Relaxed structures from a DFT study of the midpoint of the slip by 1/3[1-100] on (0001) in a random hcp Ru0.917Mo0.083 alloy

They can include metastable forms and reference structures, such as a clean host or a free molecule. Learned potentials proposed many of the starting structures, and made any amorphous part.

The alloy (Mo6Ru66), relaxed in r2SCAN with the slip held at 50% of its length:
72
Lattice="8.1453 -4.7027 0 0 9.4054 0 -0.6788 -0.3919 12.9429" pbc="T T T"
Ru 0.655 0.415 1.228
Ru 2.021 2.802 1.235
Mo 7.463 2.759 1.186
Ru 3.393 5.127 1.232
Ru 7.461 -1.986 1.27
Ru 4.76 -1.941 1.26
Ru 3.424 0.36 1.264
Ru 6.108 0.398 1.254
Ru 4.746 2.725 1.278
Ru 0.689 5.065 1.268
Ru 6.108 5.084 1.268
Ru 2.044 7.427 1.256
Mo 2.032 1.183 3.335
Ru 2.037 5.873 3.349
Ru 7.456 -3.533 3.352
Ru 3.39 -1.192 3.372
Ru 6.111 -1.167 3.366
Ru 4.77 1.178 3.36
Ru 7.468 1.185 3.353
Ru 0.666 3.525 3.359
Ru 3.399 3.539 3.357
Ru 6.117 3.513 3.36
Ru 4.75 5.874 3.362
Ru 0.684 8.229 3.354
Ru 4.764 -1.967 5.497
Ru 7.466 -1.97 5.479
Ru 0.668 0.396 5.494
Ru 3.377 0.394 5.482
Ru 6.116 0.392 5.486
Ru 2.029 2.75 5.495
Mo 4.737 2.739 5.498
Ru 7.48 2.736 5.473
Ru 0.68 5.099 5.494
Ru 3.388 5.108 5.474
Ru 6.115 5.111 5.491
Ru 2.021 7.434 5.49
Ru 7.458 -3.517 7.645
Mo 3.386 -1.182 7.599
Ru 2.023 1.182 7.649
Ru 0.672 3.528 7.645
Ru 2.042 5.866 7.649
Ru 4.746 5.862 7.646
Ru 6.113 -1.165 7.661
Ru 4.77 1.181 7.658
Ru 7.46 1.176 7.652
Ru 3.395 3.535 7.665
Ru 6.113 3.525 7.66
Ru 0.669 8.232 7.658
Mo 4.766 -1.963 9.839
Ru 7.484 -1.966 9.778
Ru 0.676 0.388 9.762
Ru 3.386 0.4 9.787
Ru 6.105 0.403 9.785
Ru 2.044 2.729 9.789
Ru 4.74 2.736 9.78
Ru 7.474 2.735 9.781
Ru 0.685 5.103 9.759
Ru 3.387 5.093 9.784
Ru 6.116 5.107 9.779
Ru 2.035 7.445 9.784
Ru 0.673 3.573 11.848
Ru 7.457 -3.48 11.868
Ru 3.391 -1.205 11.883
Ru 6.152 -1.173 11.904
Ru 7.482 1.149 11.869
Ru 4.747 1.182 11.903
Ru 3.402 3.504 11.898
Ru 6.1 3.557 11.856
Ru 4.757 5.843 11.912
Ru 2.027 5.89 11.88
Ru 0.69 8.207 11.894
Mo 2.016 1.153 11.958

The alloy (Mo6Ru66), relaxed in r2SCAN with the slip held at 50% of its length:
72
Lattice="8.1453 -4.7027 0 0 9.4054 0 0 -0.7838 12.945" pbc="T T T"
Ru 6.811 -3.921 1.083
Ru 2.736 -1.573 1.062
Ru 5.43 -1.566 1.068
Ru 1.31 0.775 1.082
Ru 4.123 0.774 1.074
Ru 6.757 0.799 1.056
Ru 0.015 3.14 1.071
Ru 5.402 3.123 1.058
Mo 8.14 3.146 1.117
Ru 2.71 3.158 1.094
Ru 1.398 5.492 1.066
Ru 4.038 5.484 1.074
Mo 2.719 0.81 3.32
Ru 8.114 -3.923 3.415
Ru 4.05 -1.574 3.39
Ru 6.822 -1.569 3.382
Ru 5.474 0.759 3.393
Ru 8.135 0.791 3.367
Ru 1.322 3.129 3.401
Ru 4.095 3.146 3.388
Ru 6.761 3.135 3.387
Ru 2.722 5.469 3.397
Ru 5.427 5.486 3.377
Ru 1.382 7.848 3.385
Ru 5.441 -2.352 5.494
Ru 1.361 0.009 5.498
Ru 4.047 0.001 5.481
Ru 6.801 -0.004 5.488
Ru 0.002 2.341 5.486
Mo 5.414 2.339 5.472
Ru 2.711 2.36 5.503
Ru 1.35 4.706 5.49
Ru 4.074 4.716 5.493
Ru 6.786 4.716 5.495
Ru 0.004 7.048 5.484
Ru 2.705 7.045 5.488
Ru 8.135 -3.911 7.628
Mo 4.064 -1.572 7.575
Ru 6.799 -1.559 7.614
Ru 2.702 0.794 7.623
Ru 5.449 0.791 7.631
Ru 8.141 0.785 7.611
Ru 1.349 3.135 7.619
Ru 4.075 3.14 7.632
Ru 6.791 3.13 7.623
Ru 2.715 5.474 7.621
Ru 5.428 5.471 7.614
Ru 1.344 7.843 7.614
Mo 5.447 -2.36 9.827
Ru 1.352 -0.002 9.772
Ru 4.071 0.008 9.782
Ru 6.789 0.013 9.782
Ru 0.015 2.341 9.785
Ru 5.423 2.344 9.759
Ru 2.716 2.357 9.798
Ru 1.363 4.706 9.776
Ru 4.065 4.707 9.796
Ru 6.797 4.704 9.786
Ru 0.008 7.048 9.806
Ru 2.708 7.044 9.768
Ru 8.138 -3.912 11.915
Ru 4.063 -1.58 11.906
Ru 6.799 -1.563 11.92
Mo 2.71 0.786 11.937
Ru 5.444 0.795 11.908
Ru 1.35 3.142 11.918
Ru 4.085 3.139 11.911
Ru 6.791 3.13 11.912
Ru 0.007 5.481 11.902
Ru 2.715 5.485 11.916
Ru 5.432 5.473 11.919
Ru 1.36 7.824 11.915

The alloy (Mo6Ru66), relaxed in r2SCAN with the slip held at 50% of its length:
72
Lattice="8.1453 -4.7027 0 0 9.4054 0 0.6788 -0.3919 12.9444" pbc="T T T"
Ru 6.792 -3.903 1.101
Ru 5.435 -1.564 1.084
Ru 8.159 -1.573 1.112
Ru 1.341 0.789 1.111
Ru 4.086 0.781 1.083
Ru 6.785 0.787 1.098
Ru 2.711 3.147 1.116
Ru 5.416 3.13 1.101
Mo 8.147 3.137 1.129
Ru 1.364 5.479 1.101
Ru 4.061 5.489 1.096
Ru 2.721 7.832 1.107
Ru 8.129 -3.146 3.22
Ru 4.089 -0.794 3.202
Ru 6.788 -0.773 3.189
Mo 2.712 1.559 3.225
Ru 5.437 1.566 3.19
Ru 8.147 1.559 3.218
Ru 1.359 3.924 3.225
Ru 4.094 3.949 3.213
Ru 6.785 3.954 3.193
Ru 2.706 6.252 3.191
Ru 5.409 6.268 3.188
Ru 1.367 8.591 3.239
Ru 7.495 -4.293 5.536
Ru 6.133 -1.967 5.517
Ru 2.016 0.385 5.549
Ru 4.718 0.394 5.479
Ru 7.455 0.376 5.508
Ru 0.68 2.725 5.522
Mo 6.117 2.729 5.495
Ru 3.394 2.769 5.531
Ru 2.039 5.104 5.523
Ru 4.754 5.102 5.517
Ru 3.372 7.442 5.49
Ru 0.669 7.454 5.524
Mo 4.745 -1.177 7.554
Ru 7.473 -1.168 7.623
Ru 0.673 1.184 7.639
Ru 3.388 1.186 7.624
Ru 6.118 1.179 7.614
Ru 2.028 3.53 7.62
Ru 4.755 3.528 7.631
Ru 7.465 3.522 7.633
Ru 0.672 5.878 7.621
Ru 3.397 5.874 7.624
Ru 6.104 5.864 7.612
Ru 2.03 8.23 7.633
Ru 2.034 0.395 9.74
Ru 7.46 0.406 9.746
Ru 6.098 2.735 9.741
Ru 2.044 5.094 9.736
Ru 7.48 -4.307 9.752
Mo 6.124 -1.966 9.787
Ru 4.753 0.4 9.758
Ru 0.695 2.735 9.755
Ru 3.396 2.749 9.755
Ru 4.741 5.099 9.756
Ru 0.686 7.441 9.768
Ru 3.389 7.431 9.755
Ru 4.738 -1.196 11.906
Ru 7.485 -1.17 11.93
Ru 0.67 1.186 11.916
Mo 3.393 1.174 11.937
Ru 6.133 1.19 11.911
Ru 2.021 3.533 11.915
Ru 4.769 3.534 11.914
Ru 7.462 3.526 11.917
Ru 0.68 5.87 11.904
Ru 3.39 5.877 11.923
Ru 6.108 5.863 11.923
Ru 2.045 8.218 11.904

The alloy (Mo6Ru66), relaxed in r2SCAN with the slip held at 50% of its length:
72
Lattice="8.1453 -4.7027 0 0 9.4054 0 -0.6788 0.3919 12.948" pbc="T T T"
Ru 6.796 -3.904 1.107
Ru 5.433 -1.566 1.1
Ru 1.334 0.79 1.096
Ru 4.093 0.778 1.099
Ru 6.783 0.784 1.096
Ru 0.011 3.127 1.116
Ru 5.413 3.13 1.113
Ru 2.712 3.16 1.091
Ru 1.369 5.477 1.109
Ru 4.066 5.49 1.089
Mo -0.002 7.842 1.105
Ru 2.716 7.829 1.108
Ru 4.072 -0.807 3.221
Ru 6.783 -0.788 3.231
Ru -0.01 1.575 3.231
Mo 2.721 1.578 3.249
Ru 5.46 1.58 3.22
Ru 1.335 3.921 3.246
Ru 4.071 3.923 3.233
Ru 6.784 3.919 3.238
Ru 0.004 6.273 3.242
Ru 2.72 6.26 3.21
Ru 5.429 6.268 3.241
Ru 1.364 8.615 3.246
Ru 6.799 -3.876 5.338
Ru 4.106 0.798 5.284
Ru 6.799 0.78 5.337
Ru -0.03 3.107 5.337
Ru 1.381 5.518 5.335
Ru 4.073 5.494 5.324
Ru -0.003 7.843 5.34
Ru 2.695 7.799 5.316
Ru 5.422 -1.564 5.36
Ru 1.35 0.789 5.366
Ru 2.694 3.137 5.364
Mo 5.409 3.099 5.382
Mo 3.355 -0.36 7.5
Ru 0.694 4.321 7.62
Ru 3.421 4.327 7.646
Ru 6.125 4.316 7.649
Ru 7.452 -2.75 7.65
Ru 6.112 -0.376 7.661
Ru 2.025 1.948 7.683
Ru 7.46 1.944 7.664
Ru 4.75 1.958 7.675
Ru 2.034 6.633 7.661
Ru 4.74 6.655 7.664
Ru 0.679 9.012 7.666
Ru 6.1 1.18 9.747
Ru 2.043 8.218 9.749
Ru 6.119 -3.527 9.754
Mo 4.764 -1.178 9.785
Ru 7.484 -1.178 9.756
Ru 0.673 1.178 9.757
Ru 3.394 1.172 9.763
Ru 2.037 3.54 9.754
Ru 4.747 3.524 9.763
Ru 7.467 3.522 9.766
Ru 0.687 5.875 9.75
Ru 3.384 5.883 9.75
Ru 7.45 -2.729 11.878
Ru 3.38 -0.413 11.884
Ru 6.126 -0.39 11.897
Mo 2.04 1.959 11.924
Ru 4.771 1.972 11.894
Ru 7.469 1.951 11.882
Ru 0.662 4.317 11.873
Ru 3.413 4.317 11.873
Ru 6.105 4.313 11.877
Ru 4.756 6.648 11.901
Ru 2.034 6.663 11.892
Ru 0.689 8.996 11.873

The alloy (Mo6Ru66), relaxed in r2SCAN with the slip held at 50% of its length:
72
Lattice="8.1453 -4.7027 0 0 9.4054 0 0 0.7838 12.9432" pbc="T T T"
Ru 5.432 -1.564 1.062
Ru 1.333 0.796 1.08
Ru 4.093 0.776 1.067
Ru 6.781 0.782 1.074
Ru 0.013 3.127 1.079
Ru 5.413 3.122 1.087
Ru 2.708 3.158 1.062
Ru 1.374 5.481 1.067
Ru 4.066 5.496 1.074
Ru 6.793 5.502 1.069
Mo -0.001 7.839 1.063
Ru 2.721 7.829 1.087
Ru 8.128 -3.128 3.243
Ru 6.791 -0.779 3.223
Mo 2.718 1.572 3.211
Ru 5.455 1.57 3.227
Ru 1.342 3.926 3.244
Ru 4.079 3.932 3.239
Ru 6.787 3.917 3.235
Ru 2.715 6.268 3.235
Ru 5.429 6.261 3.243
Ru 1.363 8.608 3.247
Ru 4.07 -0.802 3.253
Ru 0 6.269 3.253
Ru 4.054 0.784 5.348
Ru 0.003 3.127 5.346
Ru 5.43 -1.565 5.367
Ru 1.352 0.788 5.375
Ru 6.791 0.779 5.371
Ru 2.708 3.14 5.361
Mo 5.423 3.123 5.387
Ru 8.143 3.134 5.37
Ru 1.36 5.489 5.37
Ru 4.076 5.498 5.373
Ru 6.785 5.498 5.375
Ru 2.715 7.832 5.376
Ru 6.834 -0.787 7.435
Mo 4.035 -0.812 7.488
Ru 5.473 1.538 7.478
Ru 0.004 1.584 7.456
Ru 2.701 1.596 7.463
Ru 8.127 1.572 7.47
Ru 1.334 3.915 7.47
Ru 4.088 3.918 7.475
Ru 6.782 3.924 7.498
Ru 2.717 6.262 7.466
Ru 5.414 6.288 7.489
Ru 1.339 8.632 7.472
Ru 4.085 1.553 9.746
Ru 6.806 -3.154 9.765
Ru 2.678 -0.799 9.806
Mo 5.484 -0.759 9.784
Ru 1.336 1.557 9.763
Ru 6.785 1.589 9.786
Ru 0.014 3.907 9.789
Ru 2.732 3.94 9.779
Ru 5.38 3.906 9.78
Ru 1.37 6.269 9.773
Ru 4.051 6.285 9.789
Ru 0.033 8.619 9.812
Ru 5.435 -2.364 11.896
Ru 8.134 -2.344 11.87
Ru 1.368 -0.005 11.891
Ru 4.067 -0.02 11.883
Ru 6.793 0.002 11.883
Mo 2.722 2.353 11.878
Ru 5.436 2.359 11.882
Ru 1.342 4.705 11.877
Ru 4.091 4.714 11.885
Ru 6.781 4.7 11.892
Ru 2.718 7.049 11.891
Ru 0.007 7.051 11.897

The alloy (Mo6Ru66), relaxed in r2SCAN with the slip held at 50% of its length:
72
Lattice="8.1453 -4.7027 0 0 9.4054 0 0.6788 0.3919 12.9432" pbc="T T T"
Mo 8.147 3.131 1.039
Ru 5.437 -1.564 1.093
Ru 8.147 -1.572 1.067
Ru 1.34 0.79 1.088
Ru 4.084 0.79 1.089
Ru 6.783 0.776 1.063
Ru 2.714 3.15 1.057
Ru 5.412 3.129 1.08
Ru 1.368 5.488 1.072
Ru 4.068 5.488 1.075
Ru 6.8 5.497 1.086
Ru 2.716 7.836 1.082
Ru 8.134 -3.127 3.218
Ru 4.069 -0.804 3.229
Ru 6.795 -0.777 3.188
Mo 2.709 1.576 3.182
Ru 5.459 1.573 3.205
Ru 8.143 1.566 3.205
Ru 1.341 3.925 3.212
Ru 4.077 3.931 3.203
Ru 6.791 3.913 3.2
Ru 2.716 6.265 3.203
Ru 5.425 6.261 3.2
Ru 1.364 8.611 3.217
Ru 4.055 0.781 5.35
Ru 5.443 -1.574 5.372
Ru 8.143 -1.574 5.359
Ru 1.347 0.791 5.395
Ru 6.792 0.778 5.372
Ru 2.706 3.14 5.375
Mo 5.418 3.13 5.378
Ru 8.156 3.128 5.356
Ru 1.357 5.488 5.377
Ru 4.071 5.502 5.369
Ru 6.792 5.504 5.363
Ru 2.706 7.83 5.368
Ru 8.133 -3.132 7.506
Mo 4.075 -0.79 7.501
Ru 6.794 -0.772 7.494
Ru 2.707 1.576 7.492
Ru 5.443 1.566 7.507
Ru 8.14 1.576 7.492
Ru 1.354 3.911 7.496
Ru 4.078 3.924 7.504
Ru 6.796 3.913 7.488
Ru 2.711 6.252 7.491
Ru 5.42 6.271 7.508
Ru 1.343 8.629 7.503
Ru 8.162 -1.59 9.585
Ru 1.355 0.803 9.6
Ru 4.071 0.778 9.595
Ru 6.785 0.811 9.605
Ru 5.445 3.124 9.579
Ru 2.72 3.158 9.612
Ru 8.154 3.154 9.63
Ru 1.352 5.463 9.578
Ru 4.05 5.516 9.604
Ru 6.794 5.476 9.594
Ru 2.707 7.802 9.577
Mo 5.449 -1.583 9.725
Ru 6.128 -2.782 11.941
Ru 2.072 -0.403 11.886
Ru 7.464 -0.407 11.893
Ru 0.677 1.968 11.906
Mo 3.408 1.951 11.909
Ru 6.111 1.971 11.906
Ru 2 4.347 11.92
Ru 4.752 4.309 11.884
Ru 7.45 4.325 11.919
Ru 0.687 6.635 11.897
Ru 3.4 6.683 11.926
Ru 4.745 -0.398 11.957

The alloy (Mo6Ru66), relaxed in r2SCAN with the slip held at 50% of its length:
72
Lattice="8.1434 -4.7016 0 0 9.4032 0 -0.6786 -0.3918 12.9514" pbc="T T T"
Mo 0.639 0.375 1.115
Ru 7.482 -1.943 1.249
Ru 2.062 7.438 1.24
Ru 4.771 -1.977 1.268
Ru 3.377 0.398 1.278
Ru 6.112 0.386 1.264
Ru 4.742 2.744 1.263
Ru 7.458 2.738 1.251
Ru 2.04 2.756 1.267
Ru 0.681 5.105 1.255
Ru 3.384 5.098 1.262
Ru 6.091 5.088 1.269
Ru 7.467 -3.517 3.346
Ru 0.686 8.222 3.343
Ru 3.381 -1.185 3.355
Ru 6.119 -1.18 3.354
Mo 2.038 1.182 3.394
Ru 4.76 1.181 3.362
Ru 7.466 1.178 3.361
Ru 0.672 3.526 3.359
Ru 3.407 3.526 3.366
Ru 6.114 3.518 3.356
Ru 2.03 5.887 3.353
Ru 4.747 5.876 3.373
Ru 4.739 -1.955 5.48
Ru 7.472 -1.97 5.491
Ru 0.664 0.387 5.476
Ru 3.402 0.377 5.505
Mo 6.106 0.39 5.495
Ru 4.756 2.748 5.481
Ru 2.034 2.76 5.519
Ru 7.461 2.755 5.493
Ru 0.692 5.093 5.478
Ru 3.381 5.096 5.483
Ru 6.113 5.08 5.485
Ru 2.04 7.439 5.492
Ru 2.035 1.171 7.626
Ru 0.662 3.534 7.645
Ru 6.107 3.512 7.646
Mo 4.755 5.869 7.648
Ru 7.476 -3.51 7.662
Ru 3.379 -1.177 7.662
Ru 6.121 -1.17 7.661
Ru 4.749 1.187 7.672
Ru 7.471 1.175 7.671
Ru 3.404 3.512 7.662
Ru 2.03 5.877 7.652
Ru 0.683 8.223 7.653
Ru 4.736 -1.955 9.795
Ru 7.466 -1.953 9.771
Ru 0.678 0.385 9.778
Ru 3.397 0.388 9.8
Ru 6.095 0.392 9.792
Mo 2.038 2.741 9.808
Ru 4.763 2.744 9.788
Ru 7.457 2.744 9.781
Ru 0.683 5.096 9.792
Ru 3.391 5.105 9.801
Ru 6.108 5.089 9.773
Ru 2.045 7.44 9.758
Ru 0.694 8.193 11.842
Ru 7.443 -3.486 11.85
Mo 3.398 -1.168 11.947
Ru 6.114 -1.188 11.897
Ru 1.996 1.178 11.929
Ru 4.733 1.2 11.904
Ru 7.46 1.179 11.888
Ru 0.664 3.532 11.898
Ru 3.42 3.515 11.91
Ru 6.127 3.534 11.896
Ru 2.033 5.873 11.89
Ru 4.763 5.851 11.874

The alloy (Mo6Ru66), relaxed in r2SCAN with the slip held at 50% of its length:
72
Lattice="8.1434 -4.7016 0 0 9.4032 0 0 -0.7836 12.9468" pbc="T T T"
Ru 6.78 -3.923 1.067
Ru 2.726 -1.575 1.082
Ru 5.429 -1.567 1.074
Ru 8.136 -1.551 1.069
Mo 1.31 0.797 1.085
Ru 4.124 0.797 1.066
Ru 6.751 0.775 1.068
Ru 2.704 3.126 1.086
Ru 5.45 3.127 1.072
Ru 8.127 3.12 1.081
Ru 1.394 5.489 1.068
Ru 4.054 5.488 1.092
Ru 8.105 -3.915 3.409
Ru 4.075 -1.563 3.371
Ru 6.803 -1.586 3.378
Mo 2.749 0.763 3.389
Ru 5.449 0.799 3.389
Ru 1.332 3.126 3.391
Ru 4.088 3.143 3.378
Ru 6.771 3.133 3.395
Ru 0.017 5.494 3.362
Ru 2.685 5.494 3.392
Ru 5.451 5.479 3.408
Ru 1.361 7.848 3.377
Ru 5.417 -2.352 5.493
Ru 1.351 -0.003 5.49
Ru 4.075 -0.008 5.49
Mo 6.789 -0.005 5.475
Ru 0.013 2.343 5.49
Ru 2.713 2.365 5.51
Ru 5.429 2.357 5.485
Ru 1.364 4.696 5.479
Ru 4.062 4.701 5.492
Ru 6.788 4.69 5.507
Ru 0 7.061 5.489
Ru 2.716 7.056 5.492
Ru 4.058 -1.565 7.638
Ru 6.803 -1.56 7.618
Ru 0.009 0.799 7.638
Ru 2.711 0.779 7.601
Ru 5.433 0.794 7.637
Ru 1.342 3.139 7.627
Ru 4.086 3.119 7.62
Ru 6.784 3.116 7.623
Ru 0.008 5.483 7.626
Ru 2.705 5.49 7.612
Mo 5.429 5.479 7.612
Ru 1.36 7.833 7.612
Ru 8.14 -2.357 9.784
Ru 5.42 -2.349 9.802
Ru 1.348 -0.01 9.799
Ru 4.084 -0.006 9.775
Ru 6.785 -0.002 9.776
Mo 2.711 2.36 9.792
Ru 5.443 2.353 9.795
Ru 8.136 2.357 9.792
Ru 1.364 4.712 9.796
Ru 4.064 4.716 9.798
Ru 6.79 4.694 9.786
Ru 2.717 7.049 9.767
Mo 4.054 -1.561 11.944
Ru 6.794 -1.56 11.912
Ru 0.002 0.79 11.92
Ru 2.698 0.788 11.925
Ru 5.441 0.793 11.902
Ru 8.142 0.777 11.912
Ru 1.356 3.141 11.92
Ru 4.08 3.135 11.928
Ru 6.788 3.134 11.93
Ru 2.718 5.48 11.919
Ru 5.424 5.471 11.912
Ru 1.35 7.827 11.91

The alloy (Mo6Ru66), relaxed in r2SCAN with the slip held at 50% of its length:
72
Lattice="8.1434 -4.7016 0 0 9.4032 0 0.6786 -0.3918 12.9484" pbc="T T T"
Ru 5.423 -1.573 1.087
Ru 8.142 -1.56 1.099
Mo 1.364 0.782 1.106
Ru 4.081 0.783 1.116
Ru 6.79 0.787 1.097
Ru 2.702 3.135 1.102
Ru 5.419 3.128 1.113
Ru 8.131 3.133 1.102
Ru 1.365 5.49 1.106
Ru 4.074 5.49 1.098
Ru 6.777 5.482 1.094
Ru 2.715 7.832 1.102
Ru 5.448 -3.13 3.22
Ru 8.145 -3.104 3.188
Ru 4.051 -0.82 3.185
Ru 6.765 -0.805 3.182
Ru 5.466 1.594 3.214
Ru 8.172 1.595 3.204
Ru 1.327 3.901 3.194
Ru 4.068 3.913 3.188
Ru 6.773 3.91 3.19
Ru 2.731 6.267 3.216
Ru 1.339 8.592 3.21
Mo 2.744 1.601 3.369
Ru 6.093 -1.955 5.506
Ru 3.398 -1.949 5.529
Ru 1.994 0.348 5.54
Ru 4.733 0.383 5.487
Mo 7.441 0.373 5.483
Ru 0.697 2.735 5.513
Ru 6.138 2.771 5.519
Ru 2.023 5.081 5.492
Ru 4.731 5.095 5.504
Ru 7.486 5.068 5.513
Ru 3.423 2.788 5.572
Ru 0.704 7.463 5.552
Ru 2.044 -1.178 7.647
Ru 4.744 -1.166 7.616
Ru 7.475 -1.165 7.616
Ru 0.684 1.186 7.637
Ru 3.39 1.165 7.633
Ru 6.1 1.177 7.624
Ru 2.024 3.536 7.627
Ru 4.776 3.525 7.636
Ru 7.465 3.512 7.623
Ru 0.675 5.864 7.62
Ru 3.381 5.877 7.623
Mo 6.112 5.872 7.591
Ru 4.768 0.385 9.745
Ru 7.458 0.393 9.741
Mo 3.388 2.755 9.74
Ru 7.468 5.086 9.748
Ru 3.402 7.432 9.746
Ru 6.101 -1.957 9.772
Ru 2.025 0.387 9.771
Ru 0.671 2.739 9.757
Ru 6.123 2.739 9.77
Ru 2.04 5.104 9.755
Ru 4.743 5.111 9.766
Ru 0.67 7.445 9.757
Mo 4.74 -1.167 11.921
Ru 7.481 -1.166 11.925
Ru 0.677 1.184 11.918
Ru 3.381 1.181 11.93
Ru 6.118 1.187 11.922
Ru 2.026 3.529 11.921
Ru 4.765 3.526 11.92
Ru 7.459 3.522 11.932
Ru 0.678 5.872 11.922
Ru 3.392 5.865 11.933
Ru 6.106 5.862 11.906
Ru 2.023 8.222 11.906

The alloy (Mo6Ru66), relaxed in r2SCAN with the slip held at 50% of its length:
72
Lattice="8.1434 -4.7016 0 0 9.4032 0 -0.6786 0.3918 12.9499" pbc="T T T"
Ru 5.432 -1.569 1.099
Mo 1.341 0.774 1.067
Ru 4.078 0.78 1.11
Ru 6.784 0.781 1.117
Ru 0.006 3.142 1.102
Ru 5.434 3.134 1.104
Ru 2.71 3.152 1.086
Ru 1.362 5.488 1.11
Ru 4.066 5.492 1.111
Ru 6.776 5.477 1.118
Ru -0.012 7.833 1.1
Ru 2.719 7.829 1.106
Ru 4.068 -0.787 3.232
Ru 6.798 -0.778 3.233
Ru -0.008 1.572 3.227
Ru 5.439 1.576 3.228
Ru 1.348 3.922 3.226
Ru 4.085 3.912 3.223
Ru 6.788 3.915 3.247
Ru 0.002 6.273 3.241
Ru 2.712 6.269 3.233
Ru 5.429 6.264 3.232
Ru 1.365 8.61 3.242
Mo 2.719 1.57 3.3
Ru 2.728 -1.558 5.347
Ru 5.436 -1.559 5.299
Ru 1.331 0.764 5.333
Ru 0.018 3.133 5.337
Ru 5.436 3.144 5.336
Ru 2.715 3.172 5.348
Ru 1.361 5.482 5.333
Ru 4.055 5.475 5.324
Ru 0 7.855 5.339
Ru 4.081 0.755 5.375
Mo 6.791 0.761 5.378
Ru 6.767 5.478 5.37
Mo 4.766 -2.732 7.597
Ru 2.062 1.953 7.613
Ru 4.775 1.981 7.647
Ru 0.644 4.311 7.644
Ru 2.041 6.657 7.638
Ru 7.492 -2.715 7.651
Ru 3.371 -0.413 7.681
Ru 6.097 -0.392 7.682
Ru 7.477 1.976 7.673
Ru 3.395 4.287 7.655
Ru 6.097 4.293 7.667
Ru 0.653 8.999 7.667
Mo 2.026 3.531 9.732
Ru 4.74 -1.184 9.768
Ru 7.453 -1.183 9.752
Ru 0.681 1.18 9.766
Ru 3.41 1.176 9.751
Ru 6.108 1.178 9.77
Ru 4.753 3.525 9.757
Ru 7.453 3.529 9.765
Ru 0.687 5.888 9.759
Ru 3.395 5.889 9.754
Ru 6.116 5.87 9.767
Ru 2.036 8.222 9.753
Ru 7.458 -2.729 11.88
Mo 3.385 -0.391 11.9
Ru 6.123 -0.382 11.903
Ru 2.027 1.965 11.913
Ru 4.76 1.974 11.874
Ru 7.464 1.955 11.889
Ru 0.668 4.312 11.879
Ru 3.409 4.31 11.899
Ru 6.1 4.305 11.903
Ru 2.035 6.649 11.888
Ru 4.748 6.644 11.879
Ru 0.668 9.005 11.876

The alloy (Mo6Ru66), relaxed in r2SCAN with the slip held at 50% of its length:
72
Lattice="8.1434 -4.7016 0 0 9.4032 0 0 0.7836 12.9499" pbc="T T T"
Mo 1.347 0.773 1.036
Ru 5.43 -1.57 1.069
Ru 4.079 0.78 1.079
Ru 6.785 0.778 1.081
Ru 0.006 3.146 1.084
Ru 5.432 3.14 1.081
Ru 8.128 3.131 1.061
Ru 2.712 3.15 1.056
Ru 1.361 5.485 1.07
Ru 4.069 5.487 1.076
Ru 6.772 5.477 1.071
Ru 2.718 7.833 1.08
Ru 8.135 -3.125 3.221
Ru 4.065 -0.794 3.216
Ru 6.793 -0.789 3.232
Ru 5.442 1.58 3.229
Ru 1.346 3.922 3.243
Ru 4.086 3.916 3.234
Ru 6.792 3.909 3.237
Ru 0.008 6.277 3.235
Ru 2.71 6.268 3.23
Mo 2.723 1.579 3.292
Ru 5.427 6.27 3.26
Ru 1.356 8.604 3.253
Ru 5.414 -1.561 5.354
Ru 1.354 0.775 5.36
Ru 4.072 0.767 5.381
Mo 6.793 0.778 5.389
Ru 0.008 3.121 5.368
Ru 5.434 3.139 5.361
Ru 8.138 3.15 5.377
Ru 2.714 3.15 5.374
Ru 1.361 5.485 5.368
Ru 4.073 5.49 5.37
Ru 6.776 5.48 5.372
Ru 2.725 7.831 5.37
Ru 4.029 -0.777 7.485
Ru 6.834 -0.809 7.467
Ru 0.012 1.561 7.46
Ru 2.708 1.574 7.479
Ru 5.438 1.564 7.474
Ru 1.305 3.926 7.465
Ru 4.116 3.923 7.465
Ru 6.755 3.915 7.464
Ru 0.012 6.279 7.501
Ru 2.695 6.269 7.46
Mo 5.434 6.266 7.528
Ru 1.39 8.617 7.472
Mo 2.71 3.931 9.713
Ru 6.823 -3.143 9.802
Ru 2.709 -0.784 9.783
Ru 5.435 -0.786 9.767
Ru 8.128 -0.769 9.811
Ru 1.321 1.565 9.804
Ru 4.116 1.579 9.779
Ru 6.746 1.551 9.786
Ru 5.454 3.927 9.804
Ru 8.132 3.907 9.759
Ru 1.391 6.267 9.802
Ru 4.036 6.27 9.804
Ru 5.426 -2.36 11.892
Ru 8.14 -2.336 11.887
Ru 1.345 -0.007 11.884
Mo 4.072 0.003 11.876
Ru 6.786 0.007 11.899
Ru 8.14 2.346 11.894
Ru 2.706 2.354 11.905
Ru 5.436 2.366 11.884
Ru 1.362 4.703 11.893
Ru 4.074 4.693 11.886
Ru 6.791 4.697 11.903
Ru 2.713 7.045 11.898
